Relaxed structures: amorphous In18Ge5Te54Se23

A learned potential made each cell by melting and quenching, and DFT then relaxed it at 0 K.

A cell of the glass, with its volume free (5 Ge, 18 In, 23 Se and 54 Te atoms), relaxed in r2SCAN+rVV10:
100
Lattice="14.888 0 0 0 14.888 0 0 0 14.888" pbc="T T T"
Te 13.425 14.598 0.264
Te 10.42 4.598 0.464
Te 7.591 1.785 0.594
Te 7.025 8.694 0.571
In 12.473 2.592 0.666
Se 13.746 8.398 0.989
Te 5.01 12.557 1.028
Se 14.725 4.053 1.152
In 11.185 8.401 1.542
Te 1.803 0.088 1.807
Te 0.922 10.935 1.831
Te 7.226 5.687 1.983
In 13.734 6.169 2.345
Se 10.191 10.724 2.279
In 2.721 6.494 2.418
Te 13.028 12.883 2.439
Te 3.983 3.984 2.613
Te 6.164 0.881 2.662
Ge 8.011 10.002 2.7
Te 10.546 14.186 2.837
Te 4.364 8.766 3.035
Se 11.339 6.396 3.293
Te 6.677 12.201 3.259
Te 2.436 12.745 3.335
Te 11.526 1.768 3.504
Te 0.467 1.73 3.647
Te 8.752 4.118 3.768
Ge 6.253 7.158 3.945
In 0.07 9.262 3.89
Se 0.758 6.67 4.164
Ge 2.763 2.729 4.58
Se 8.118 8.511 4.581
Te 6.896 2.502 4.86
Te 12.303 9.279 4.941
Se 4.02 0.824 5.296
Te 13.556 0.47 5.632
Se 1.585 10.298 5.828
Se 12.594 11.665 5.794
Te 5.095 5.986 5.922
In 3.518 8.384 6.028
Te 9.193 0.089 6.475
Te 7.7 12.662 6.595
Te 2.24 3.984 6.829
Se 5.449 10.096 6.936
Te 13.392 7.359 6.973
Te 11.088 3.652 7.11
Te 0.868 14.135 7.216
Te 13.802 3.328 7.445
Se 8.594 6.306 7.412
In 2.809 1.338 7.617
Se 9.625 9.842 7.567
In 7.312 8.562 8.034
Te 5.545 13.858 8.007
In 10.844 7.605 8.141
In 0.5 9.456 8.134
Te 11.932 14.602 8.095
In 11.504 11.681 8.249
Se 2.476 7.703 8.411
Se 6.053 3.292 8.492
In 7.547 1.044 8.69
Te 14.363 5.462 9.206
In 4.142 9.761 9.258
Te 10.045 2.686 9.51
In 8.054 4.73 9.467
Se 2.132 11.434 9.502
Se 13.416 10.475 9.584
Te 14.391 14.364 9.634
Se 3.552 0.626 9.994
Se 6.065 11.974 10.196
Te 9.695 12.685 10.386
Te 6.024 8.042 10.514
Se 10.815 7.284 10.704
In 5.162 2.554 10.965
Ge 12.027 5.018 11.156
Se 7.282 0.915 11.357
Te 3.49 4.913 11.396
Se 0.756 8.291 11.438
In 13.009 8.626 11.588
Ge 1.435 10.53 11.634
Te 11.422 14.629 11.595
Te 0.833 3.461 11.726
In 5.46 13.919 11.892
Te 7.548 5.163 12.197
Te 9.655 10.563 12.262
Te 6.752 10.442 12.369
Te 13.092 2.242 12.663
Te 14.725 12.327 12.721
Te 9.854 3.674 12.794
Se 12.848 6.356 13.127
Se 3.318 10.645 13.086
Te 2.909 13.259 13.111
Te 12.532 10.727 13.431
Te 1.845 1.413 13.5
In 0.274 5.426 13.819
Te 4.656 1.817 13.964
Te 7.114 12.85 14.072
Te 3.879 4.66 14.193
Te 9.419 7.954 14.231
Te 10.708 14.352 14.322
Te 2.245 7.256 14.62

A cell of the glass, with its volume free (5 Ge, 18 In, 23 Se and 54 Te atoms), relaxed in r2SCAN+rVV10:
100
Lattice="14.8095 0 0 0 14.8095 0 0 0 14.8095" pbc="T T T"
In 2.436 6.908 0.606
Se 4.099 13.12 0.608
In 3.425 0.921 0.67
Te 12.388 3.256 0.716
Te 10.857 6.829 0.732
Se 14.562 7.119 0.79
Se 12.219 10.076 1.04
Ge 6.497 13.009 1.024
Se 0.138 12.882 1.189
Te 9.309 1.402 1.275
Te 1.498 3.123 1.29
Ge 12.631 12.436 1.258
In 8.682 8.506 1.437
Te 6.479 6.74 1.849
Te 7.865 3.927 1.868
Te 3.316 9.347 1.885
Te 3.455 4.871 2.356
Te 6.329 11.005 2.651
Te 7.679 14.542 2.776
Te 9.027 10.714 3.084
Se 11.715 13.038 3.351
Te 4.359 1.127 3.505
Te 0.477 10.14 3.73
Te 12.844 1.535 3.87
Te 0.021 5.849 3.876
In 1.753 2.044 3.952
Te 10.126 4.647 4.036
Se 8.915 6.852 4.261
Te 4.166 8.75 4.467
Te 6.252 3.597 4.634
Se 11.762 8.998 4.604
Te 3.352 13.346 4.585
Te 0.629 14.427 4.709
In 13.006 11.408 4.871
In 14.177 8.08 5.437
Te 10.466 1.302 5.63
Te 6.583 6.167 5.601
Te 2.405 10.674 5.723
Te 1.367 4.239 5.754
In 13.575 3.196 5.96
Te 11.833 5.425 6.282
In 10.23 9.543 6.592
Se 7.649 9.192 6.734
Te 6.744 14.278 6.662
Se 10.127 12.181 6.934
Se 4.422 5.266 7.069
Te 2.91 7.355 7.446
Te 3.857 1.783 7.523
Te 13.929 11.573 7.545
Te 12.01 0.144 7.617
Se 4.777 11.307 7.698
In 7.536 11.706 7.693
Te 8.355 1.283 8.003
Ge 6.362 3.332 8.014
Te 8.261 5.631 8.182
Te 14.419 8.692 8.166
Se 13.172 2.317 8.396
Te 10.641 4.11 8.491
In 4.441 13.896 8.477
Se 10.886 8.979 9.085
Te 1.645 13.666 9.12
In 11.483 11.612 9.237
Te 14.337 5.86 9.404
In 8.193 8.537 9.368
Te 2.188 2.251 9.645
Te 2.213 6.005 9.826
Se 5.618 7.798 10.162
In 4.933 10.35 10.206
Se 7.601 11.064 10.286
Te 2.125 11.367 10.63
Te 5.92 3.682 10.73
Te 13.648 14.568 10.739
Te 9.724 13.446 10.935
Se 5.383 14.147 11.015
Se 9.067 6.762 11.381
Te 11.184 0.941 11.459
Te 13.311 11.86 11.596
In 4.076 1.568 11.755
Te 8.357 2.776 11.785
Te 13.159 8.631 12.146
Te 14.711 3.326 12.3
In 6.845 7.818 12.536
In 3.623 12.884 12.68
Te 2.656 8.713 12.77
Te 11.973 4.32 12.97
Te 2.1 4.818 13.006
In 10.503 8.234 13.046
Se 4.737 10.227 13.039
Ge 10.866 11.908 12.985
Se 2.087 0.267 13.136
Se 7.557 13.129 13.733
In 7.503 0.928 13.799
Se 8.334 9.627 13.795
Se 5.269 2.248 14.16
Te 9.175 4.895 14.167
Te 5.388 6.126 14.195
Te 14.173 1.398 14.393
Te 1.167 10.925 14.47
Se 11.427 13.756 14.52
Ge 14.024 9.166 14.576

A cell of the glass, with its volume free (5 Ge, 18 In, 23 Se and 54 Te atoms), relaxed in r2SCAN+rVV10:
100
Lattice="14.8827 0 0 0 14.8827 0 0 0 14.8827" pbc="T T T"
Te 0.504 8.983 0.228
Se 11.563 11.965 0.726
Te 2.462 4.724 0.761
Te 10.79 8.34 0.87
Ge 1.188 13.142 0.943
Se 3.252 11.909 1.063
Se 12.01 3.43 1.259
Se 8.528 4.546 1.317
Te 6.427 7.4 1.304
Se 9.109 0.739 1.417
Te 6.688 10.176 1.505
Te 1.855 0.694 1.587
In 13.308 10.151 1.696
In 11.531 14.396 2.018
Ge 9.93 2.812 2.201
In 4.424 14.144 2.309
Te 1.833 8.264 2.519
In 10.056 6.302 2.689
Se 14.809 12.281 2.786
Te 5.682 1.796 3.078
Se 6.688 12.829 3.154
Se 13.308 1.047 3.267
Te 10.099 9.707 3.422
Te 1.378 4.428 3.638
In 2.319 10.999 3.576
Te 14.37 6.686 3.747
In 8.095 0.103 4.023
Te 4.982 9.71 4.224
In 0.648 14.798 4.297
Te 12.722 9.452 4.382
Se 10.47 13.62 4.375
Te 11.937 5.149 4.506
Te 8.136 7.308 4.662
Se 3.038 13.417 4.702
Te 9.474 2.676 4.788
Te 5.693 5.789 4.94
In 11.734 0.937 5.388
Te 4.178 1.928 5.385
In 6.412 11.955 5.682
Te 0.89 2.448 5.83
Te 3.362 8.06 5.976
Te 1.228 9.944 6.181
In 10.034 6.046 6.436
Se 8.937 11.104 6.439
Se 14.637 13.262 6.378
Se 7.008 14.511 6.508
Te 6.037 3.617 6.648
Se 13.487 2.386 6.908
In 2.315 12.451 7.184
Te 1.7 5.796 7.631
Te 14.057 6.83 7.566
In 9.051 13.406 7.732
Se 11.118 7.977 7.752
Te 4.85 11.19 7.934
Se 10.839 0.405 7.957
Te 8.887 4.154 8.179
In 13.094 13.984 8.369
In 9.053 9.46 8.49
Se 2.974 14.801 8.489
Te 6.825 7.815 8.607
Te 12.319 11.275 8.576
Te 12.636 4.607 9.522
In 5.293 13.437 9.559
Te 6.417 1.249 9.745
Te 3.028 8.123 9.887
Te 14.046 8.544 10.047
Te 0.953 4.094 10.135
Te 3.77 4.197 10.088
Te 8.266 6.006 10.143
Te 8.049 12.542 10.277
Ge 1.612 14.255 10.37
In 11.447 7.135 10.456
Se 1.767 11.831 10.465
Te 14.158 0.339 10.597
Se 9.897 9.419 11.07
Ge 11.747 10.998 11.077
Te 8.498 0.303 11.319
In 4.518 2.087 11.739
Te 11.905 2.97 11.743
Te 1.127 7.311 11.726
Te 4.761 9.414 11.68
Te 3.924 12.137 11.91
Se 11.324 13.121 12.027
Te 9.116 3.273 12.07
Se 13.391 10 12.379
Te 5.518 5.745 12.49
Te 2.629 0.203 12.614
Te 0.313 3.102 12.742
Te 11.947 6.705 13.396
Te 7.558 10.653 13.714
Se 0.205 12.496 13.734
Te 7.713 7.138 13.792
Ge 12.794 13.216 13.925
Te 3.483 6.812 13.966
Te 5.979 2.248 14.133
In 10.506 4.467 14.241
Te 14.787 5.246 14.447
Te 5.682 14.38 14.379
Te 8.279 13.181 14.47
Se 12.587 0.528 14.586

A cell of the glass, with its volume free (5 Ge, 18 In, 23 Se and 54 Te atoms), relaxed in r2SCAN+rVV10:
100
Lattice="15.0815 0 0 0 15.0815 0 0 0 15.0815" pbc="T T T"
In 14.077 1.716 0.033
Te 2.88 7.705 0.14
Te 6.823 5.986 0.282
In 2.336 0.082 0.425
Te 0.028 6.535 0.497
Se 1.435 2.893 0.632
Se 14.934 14.443 0.595
Te 12.494 5.365 0.919
Te 6.638 8.604 1.122
Te 6.741 1.383 1.571
Te 5.03 4.381 1.709
Te 9.981 2.081 1.828
Te 3.971 11.308 1.93
Te 10.051 12.812 1.942
Te 7.251 13.647 2.028
Te 12.874 11.417 2.112
Ge 11.454 9.289 2.474
Te 12.777 2.642 2.568
Se 3.426 15.061 2.815
Te 0.512 9.649 3.027
Te 1.685 12.175 3.134
Te 0.84 3.429 3.165
Se 9.347 5.458 3.166
Se 13.057 0.104 3.299
Te 12.897 7.253 3.399
In 7.96 7.769 3.485
Te 3.406 2.317 3.85
Se 9.618 9.767 3.85
Te 6.478 1.778 4.319
Te 2.626 8.41 4.361
In 7.535 4.428 4.772
Se 6.194 6.668 5.081
In 10.964 6.246 5.169
Te 11.807 0.241 5.566
Se 6.105 10.068 5.568
Te 13.318 11.244 5.598
Te 10.968 12.693 5.757
Te 3.71 13.865 6.039
Te 0.757 14.541 5.972
Te 14.864 3.912 6.086
Te 6.608 12.528 6.109
Te 3.791 4.866 6.529
Te 11.743 3.934 6.603
Se 9.761 7.899 6.725
Te 1.779 9.493 6.749
Te 8.961 3.394 7.074
Te 4.631 2.304 7.22
In 14.96 1.66 7.866
Te 1.449 5.304 7.878
In 6.11 8.786 7.855
Te 3.343 11.819 7.896
In 8.933 5.998 8.178
Ge 13.184 10.706 8.159
Te 13.805 8.17 8.318
Se 12.817 0.253 8.62
In 1.084 13.582 8.584
Se 6.422 6.298 8.815
Te 10.724 11.03 8.872
In 6.886 12.484 8.985
Te 3.445 8.815 9.138
Se 8.766 14.184 9.284
Se 1.95 0.879 9.418
Te 6.135 2.493 9.526
Se 7.476 10.034 9.688
Se 14.181 3.424 9.968
Te 14.29 12.239 10.136
Te 10.792 5.554 10.304
Ge 12.339 7.792 10.421
Se 4.721 13.02 10.391
Ge 12.902 1.521 10.596
Te 3.382 4.327 10.669
In 5.123 0.397 11.117
Se 11.205 9.77 11.067
Se 10.618 1.944 11.172
In 6.632 6.856 11.382
Te 1.014 10.453 11.528
In 1.019 2.133 11.627
Te 5.154 9.261 11.637
In 9.029 13.646 11.771
Se 13.682 6.975 12.136
Se 14.147 0.513 12.409
Se 1.432 4.736 12.359
Te 9.245 6.394 12.436
Te 2.737 7.993 12.5
Te 5.358 4.698 12.686
Te 11.603 13.098 12.806
Te 7.318 0.496 13.031
Se 7.858 11.493 13.083
Te 3.367 1.373 13.177
Ge 11.066 2.323 13.483
Se 13.04 3.765 13.76
Te 14.927 11.017 13.962
In 13.637 8.568 14.188
In 6.409 13.275 14.403
Te 3.676 12.528 14.509
In 3.097 4.852 14.601
In 10.082 11.416 14.556
Te 9.366 3.822 14.763
Te 10.946 0.054 14.905
Te 10.807 8.664 15.045

A cell of the glass, with its volume free (5 Ge, 18 In, 23 Se and 54 Te atoms), relaxed in r2SCAN+rVV10:
100
Lattice="14.852 0 0 0 14.852 0 0 0 14.852" pbc="T T T"
In 10.801 5.088 0.135
Te 12.756 7.107 0.098
Te 0.198 11.575 0.213
Te 2.513 7.87 0.434
Te 10.737 13.885 0.537
Te 2.968 11.069 0.668
Te 5.822 4.971 0.805
Te 14.839 4.949 0.986
Te 3.874 13.809 1.163
Te 6.568 2.235 1.313
Te 8.091 13.91 1.32
Te 8.853 10.25 1.414
Te 14.762 0.335 1.756
Te 1.556 2.646 1.92
In 11.75 1.267 2.135
Te 13.904 9.949 2.056
Te 6.052 10.487 2.525
Te 9.27 5.358 2.616
Te 8.915 2.495 2.837
Te 4.545 5.47 3.191
Te 3.147 10.676 3.546
Te 0.443 6.388 3.569
Te 9.742 8.471 3.671
Se 4.061 1.5 3.813
Se 12.744 3.222 3.779
Se 12.863 7.112 3.873
Te 3.295 13.658 3.871
Te 14.175 11.72 4.274
Se 10.991 14.663 4.388
In 0.543 3.586 4.482
In 6.966 8.786 4.582
In 11.114 5.038 4.889
Te 6.522 5.958 5.048
Se 6.856 14.085 5.068
Se 0.249 1.096 5.449
Te 11.941 10.69 5.568
Ge 5.262 0.974 5.743
In 12.504 1.38 5.911
In 8.948 0.856 5.971
Se 2.517 4.144 6.249
Se 10.206 7.2 6.161
Te 0.85 8.938 6.184
Ge 12.724 8.097 6.339
Se 4.711 8.569 6.276
Se 6.793 2.563 6.537
Te 3.797 10.995 6.638
Se 8.069 10.209 6.68
In 6.367 12.201 6.851
Te 10.48 3.093 7.006
Se 14.102 4.753 7.149
Te 0.298 13.008 7.113
Se 3.767 0.04 7.321
In 1.82 1.863 7.419
In 1.185 6.469 7.591
Te 12.599 13.91 7.894
Se 9.497 13.993 8.028
Te 5.147 4.587 8.086
Ge 0.057 10.544 8.184
In 6.614 8.589 8.253
Te 12.33 5.671 8.756
Te 12.311 10.29 8.764
Te 7.503 5.995 8.927
Se 3.355 6.317 9.177
Te 5.84 13.337 9.557
Se 0.887 1.784 9.848
Se 0.281 7.827 9.808
Ge 8.203 14.632 9.877
Se 1.525 10.852 10.032
In 13.333 0.746 10.055
Se 8.457 10.205 10.133
Te 1.545 13.522 10.053
Te 7.887 2.369 10.241
Te 5.007 2.657 10.273
Te 4.634 9.265 10.365
Te 10.999 2.32 10.664
Ge 6.444 11.131 10.954
Te 13.739 4.629 11.063
Te 10.462 6.948 11.089
In 1.655 5.723 11.197
Te 13.153 10.156 11.556
Se 9.214 13.636 11.795
Te 5.833 7.254 11.954
In 13.366 7.317 12.14
In 9.306 9.204 12.407
Se 13.165 14.196 12.353
Te 2.893 3.709 12.734
Te 9 5.198 12.738
Te 1.529 8.137 12.684
Te 2.535 13.734 12.742
Te 5.152 0.796 12.964
In 10.926 0.797 13.035
Se 6.314 11.273 13.28
Te 0.267 3.183 13.429
Te 11.273 10.924 13.401
Te 7.6 2.346 13.472
In 7.17 13.731 13.509
In 0.303 0.31 13.761
Te 5.331 8.055 14.622
Se 11.948 2.728 14.705
Te 8.51 7.922 14.768

A cell of the glass, with its volume free (5 Ge, 18 In, 23 Se and 54 Te atoms), relaxed in r2SCAN+rVV10:
100
Lattice="14.9648 0 0 0 14.9648 0 0 0 14.9648" pbc="T T T"
Te 4.186 9.755 0.035
Te 6.888 6.798 0.137
Te 4.897 3.652 0.253
Te 14.797 7.213 0.34
Te 4.078 6.881 0.362
Ge 3.439 1.535 0.57
Te 10.235 7.158 0.744
Se 8.78 2.951 1.022
Te 6.704 10.11 1.226
Te 12.019 11.108 1.174
In 7.452 0.744 1.599
Te 11.667 14.664 1.745
Se 13.116 3.905 1.811
Te 0.598 13.565 1.926
In 11.084 2.344 2.239
In 0.573 2.429 2.404
Te 9.19 13.635 2.502
Te 10.011 9.948 2.608
Se 3.199 1.264 2.928
Se 1.651 4.79 2.95
Te 5.946 12.1 2.962
In 4.147 3.842 3.087
Te 14.137 8.116 3.268
Te 1.404 11.306 3.311
Te 6.344 5.76 3.368
In 7.937 3.533 3.556
In 12.927 5.607 3.798
Te 14.345 0.184 3.947
Se 6.531 1.272 4.048
Te 10.215 6.218 4.359
Se 10.08 2.553 4.718
In 8.807 0.096 5.029
Te 11.418 9.31 5.046
Te 7.387 8.773 5.196
Te 5.196 10.476 5.152
Te 2.961 12.877 5.152
Se 13.976 4.194 5.729
In 1.636 4.849 5.722
Se 2.216 7.428 5.722
Te 0.033 9.468 5.741
Te 12.949 11.533 5.662
Te 4.195 3.496 6.074
Te 5.699 5.805 6.529
Te 9.206 10.374 6.608
Te 12.627 1.425 6.816
Te 7.326 13.075 6.844
Te 0.249 0.406 6.884
Te 10.821 14.254 6.955
Te 10.589 5.876 7.087
Te 4.862 14.398 7.201
Te 1.476 12.197 7.476
Te 9.255 3.473 7.639
Te 13.343 8.298 7.812
In 13.805 5.477 8.065
Te 3.297 10.164 8.206
In 2.394 7.166 8.307
Se 1.315 4.666 8.449
Se 7.345 1.316 8.732
Te 4.954 6.28 9.257
Te 6.538 10.351 9.342
In 8.924 14.238 9.426
Se 9.824 8.181 9.562
Se 14.302 11.863 9.724
Se 8.415 4.753 9.78
Se 10.403 11.961 9.922
In 4.739 13.666 9.913
Te 0.488 1.225 10.111
Se 12.363 4.818 10.13
Te 4.429 3.652 10.251
Ge 6.97 2.988 10.364
Ge 8.883 10.17 10.405
Se 11.292 0.366 10.475
Te 0.653 7.6 10.502
In 12.989 2.436 10.818
Te 3.107 11.523 10.86
Se 6.96 13.38 11.344
In 14.867 13.775 11.375
Se 4.055 0.828 11.474
In 14.797 10.083 11.539
Te 5.287 9.633 11.878
In 9.622 7.49 12.032
Se 12.342 9.306 12.228
Te 6.756 6.967 12.327
Te 2.78 7.053 12.262
Ge 6.151 0.382 12.496
Se 7.629 2.219 12.534
In 10.98 11.661 12.627
Ge 11.395 0.028 12.844
Se 8.845 10.022 12.844
Te 1.745 4.513 12.896
Te 14.128 5.396 13.214
Te 2.089 13.089 13.221
Se 13.075 13.295 13.284
Te 10.689 5.442 13.514
Se 9.52 13.784 13.547
Te 12.551 2.191 13.66
Te 0.901 10.705 14.071
Te 0.947 1.436 14.66
In 12.466 8.687 14.796
Te 5.392 14.551 14.94
